Relaxed structures from a DFT study of these cases:
- Pt in place of one Rh atom 0.2 Å below the Al/Rh-terminated RhAl(110) surface
- Pt in place of one Rh atom 2.3 Å below the Al/Rh-terminated RhAl(110) surface
- Pt in place of one Rh atom 4.3 Å below the Al/Rh-terminated RhAl(110) surface

They can include metastable forms, forms that only their symmetry keeps from distorting, and reference structures, such as a clean host or a free molecule. Many lattices were held, and may come from another functional. Learned potentials proposed many of the starting structures, and made any amorphous part.

A slab (36 Al, 1 Pt and 35 Rh atoms), relaxed in rev-vdW-DF2 with the first 24 atoms held:
72
Lattice="8.9631 0 0 -2.9877 8.4505 0 0 0 24.1" pbc="T T F"
Rh 4.482 0 5.5
Al 1.992 0.704 5.5
Rh -0.498 1.408 5.5
Al 5.975 2.113 5.5
Rh 3.486 2.817 5.5
Al 0.996 3.521 5.5
Rh -1.494 4.225 5.5
Al 4.979 4.929 5.5
Rh 2.49 5.634 5.5
Al 0 6.338 5.5
Rh -2.49 7.042 5.5
Al 3.984 7.746 5.5
Al 0 0 7.613
Rh 6.473 0.704 7.613
Al 3.984 1.408 7.613
Rh 1.494 2.113 7.613
Al -0.996 2.817 7.613
Rh 5.477 3.521 7.613
Al 2.988 4.225 7.613
Rh 0.498 4.929 7.613
Al -1.992 5.634 7.613
Rh 4.482 6.338 7.613
Al 1.992 7.042 7.613
Rh -0.498 7.746 7.613
Rh 4.483 0.001 9.72
Al 1.992 0.704 9.712
Rh 8.464 1.408 9.72
Al 5.975 2.112 9.713
Rh 3.484 2.816 9.718
Al 0.996 3.521 9.714
Rh -1.493 4.226 9.721
Al 4.98 4.929 9.713
Rh 2.489 5.633 9.721
Al 0.001 6.338 9.714
Rh -2.488 7.043 9.718
Al 3.984 7.747 9.714
Al 0.001 0 11.845
Rh 6.474 0.704 11.822
Al 3.983 1.408 11.845
Rh 1.492 2.109 11.816
Al 7.965 2.816 11.841
Rh 5.473 3.519 11.815
Al 2.988 4.226 11.839
Rh 0.498 4.93 11.824
Al -1.992 5.634 11.84
Rh 4.486 6.34 11.815
Al 1.994 7.043 11.841
Rh -0.496 7.75 11.816
Rh -0.499 1.412 13.905
Rh 3.478 2.818 13.9
Rh 7.468 4.224 13.896
Rh 2.492 5.635 13.896
Rh -2.482 7.041 13.9
Rh 1.495 8.447 13.905
Al 1.992 0.704 13.979
Al 5.972 2.113 13.972
Al 0.999 3.512 13.958
Al 4.98 4.929 13.97
Al -0.002 6.346 13.959
Al 3.987 7.746 13.972
Rh 6.474 0.704 15.968
Rh 1.487 2.129 15.971
Rh 5.476 3.522 15.96
Pt 0.498 4.929 16.01
Rh 4.483 6.337 15.96
Rh -0.49 7.73 15.971
Al 3.985 1.411 16.153
Al 7.944 2.808 16.183
Al 3.012 4.231 16.184
Al 6.948 5.628 16.184
Al 2.015 7.05 16.183
Al 5.975 8.448 16.153

A slab (36 Al, 1 Pt and 35 Rh atoms), relaxed in rev-vdW-DF2 with the first 24 atoms held:
72
Lattice="8.9631 0 0 -2.9877 8.4505 0 0 0 24.1" pbc="T T F"
Rh 4.482 0 5.5
Al 1.992 0.704 5.5
Rh -0.498 1.408 5.5
Al 5.975 2.113 5.5
Rh 3.486 2.817 5.5
Al 0.996 3.521 5.5
Rh -1.494 4.225 5.5
Al 4.979 4.929 5.5
Rh 2.49 5.634 5.5
Al 0 6.338 5.5
Rh -2.49 7.042 5.5
Al 3.984 7.746 5.5
Al 0 0 7.613
Rh 6.473 0.704 7.613
Al 3.984 1.408 7.613
Rh 1.494 2.113 7.613
Al -0.996 2.817 7.613
Rh 5.477 3.521 7.613
Al 2.988 4.225 7.613
Rh 0.498 4.929 7.613
Al -1.992 5.634 7.613
Rh 4.482 6.338 7.613
Al 1.992 7.042 7.613
Rh -0.498 7.746 7.613
Rh 4.48 0.004 9.717
Al 1.99 0.703 9.713
Rh -0.498 1.408 9.722
Al 5.977 2.113 9.713
Rh 3.488 2.813 9.717
Al 0.995 3.521 9.713
Rh -1.493 4.226 9.724
Al 4.981 4.929 9.713
Rh 2.49 5.634 9.723
Al -0.001 6.338 9.713
Rh 6.472 7.041 9.725
Al 3.984 7.747 9.713
Al -0.001 0.001 11.844
Rh 6.473 0.704 11.822
Al 3.984 1.409 11.847
Rh 1.495 2.113 11.822
Al -0.994 2.816 11.843
Rh 5.478 3.522 11.824
Al 2.996 4.205 11.815
Rh 0.506 4.932 11.828
Al -1.991 5.634 11.845
Rh 4.474 6.335 11.828
Al 1.984 7.062 11.815
Rh -0.498 7.746 11.824
Rh -0.498 1.408 13.904
Rh 3.482 2.823 13.902
Rh -1.484 4.224 13.901
Pt 2.49 5.633 13.908
Rh 6.464 7.044 13.901
Rh 1.497 8.444 13.901
Al 1.992 0.704 13.983
Al 5.975 2.113 13.983
Al 0.982 3.494 13.985
Al 5.012 4.918 13.984
Al -0.032 6.349 13.984
Al 3.998 7.773 13.985
Rh 6.473 0.706 15.976
Rh 1.495 2.111 15.976
Rh 5.477 3.522 15.974
Rh 0.509 4.936 15.963
Rh 4.471 6.331 15.963
Rh -0.498 7.745 15.974
Al 3.984 1.408 16.175
Al -0.992 2.827 16.174
Al 2.993 4.204 16.239
Al -1.992 5.634 16.182
Al 1.986 7.063 16.239
Al 5.972 8.441 16.175

A slab (36 Al, 1 Pt and 35 Rh atoms), relaxed in rev-vdW-DF2 with the first 24 atoms held:
72
Lattice="8.9631 0 0 -2.9877 8.4505 0 0 0 24.1" pbc="T T F"
Rh 4.482 0 5.5
Al 1.992 0.704 5.5
Rh -0.498 1.408 5.5
Al 5.975 2.113 5.5
Rh 3.486 2.817 5.5
Al 0.996 3.521 5.5
Rh -1.494 4.225 5.5
Al 4.979 4.929 5.5
Rh 2.49 5.634 5.5
Al 0 6.338 5.5
Rh -2.49 7.042 5.5
Al 3.984 7.746 5.5
Al 0 0 7.613
Rh 6.473 0.704 7.613
Al 3.984 1.408 7.613
Rh 1.494 2.113 7.613
Al -0.996 2.817 7.613
Rh 5.477 3.521 7.613
Al 2.988 4.225 7.613
Rh 0.498 4.929 7.613
Al -1.992 5.634 7.613
Rh 4.482 6.338 7.613
Al 1.992 7.042 7.613
Rh -0.498 7.746 7.613
Rh 4.48 0 9.725
Al 1.992 0.704 9.717
Rh -0.497 1.409 9.725
Al 5.976 2.113 9.713
Rh 3.487 2.817 9.726
Al 1.003 3.502 9.688
Rh -1.484 4.229 9.732
Al 4.979 4.929 9.713
Rh 2.48 5.63 9.732
Al -0.007 6.357 9.688
Rh 6.472 7.042 9.726
Al 3.982 7.746 9.713
Rh 6.473 0.704 11.825
Rh 1.492 2.12 11.826
Rh 5.486 3.519 11.823
Pt 0.498 4.929 11.831
Rh 4.473 6.34 11.823
Rh -0.497 7.739 11.826
Al 0 0 11.852
Al 3.983 1.408 11.852
Al 7.951 2.787 11.851
Al 3.022 4.214 11.85
Al 6.936 5.645 11.85
Al 2.007 7.072 11.851
Rh 4.479 0 13.91
Rh -0.496 1.408 13.91
Rh 3.485 2.816 13.908
Rh -1.484 4.229 13.897
Rh 2.479 5.63 13.897
Rh -2.489 7.043 13.908
Al 1.992 0.704 13.994
Al 5.978 2.114 13.986
Al 1.004 3.5 14.021
Al 4.979 4.929 13.984
Al -0.008 6.36 14.021
Al 3.981 7.745 13.986
Rh 6.473 0.704 15.974
Rh 1.497 2.104 15.994
Rh 5.482 3.524 15.97
Rh 0.498 4.93 15.982
Rh 4.477 6.336 15.97
Rh -0.501 7.755 15.994
Al 3.988 1.413 16.182
Al -0.995 2.816 16.179
Al 2.99 4.222 16.18
Al 6.969 5.637 16.179
Al 1.991 7.044 16.178
Al 5.971 8.446 16.182
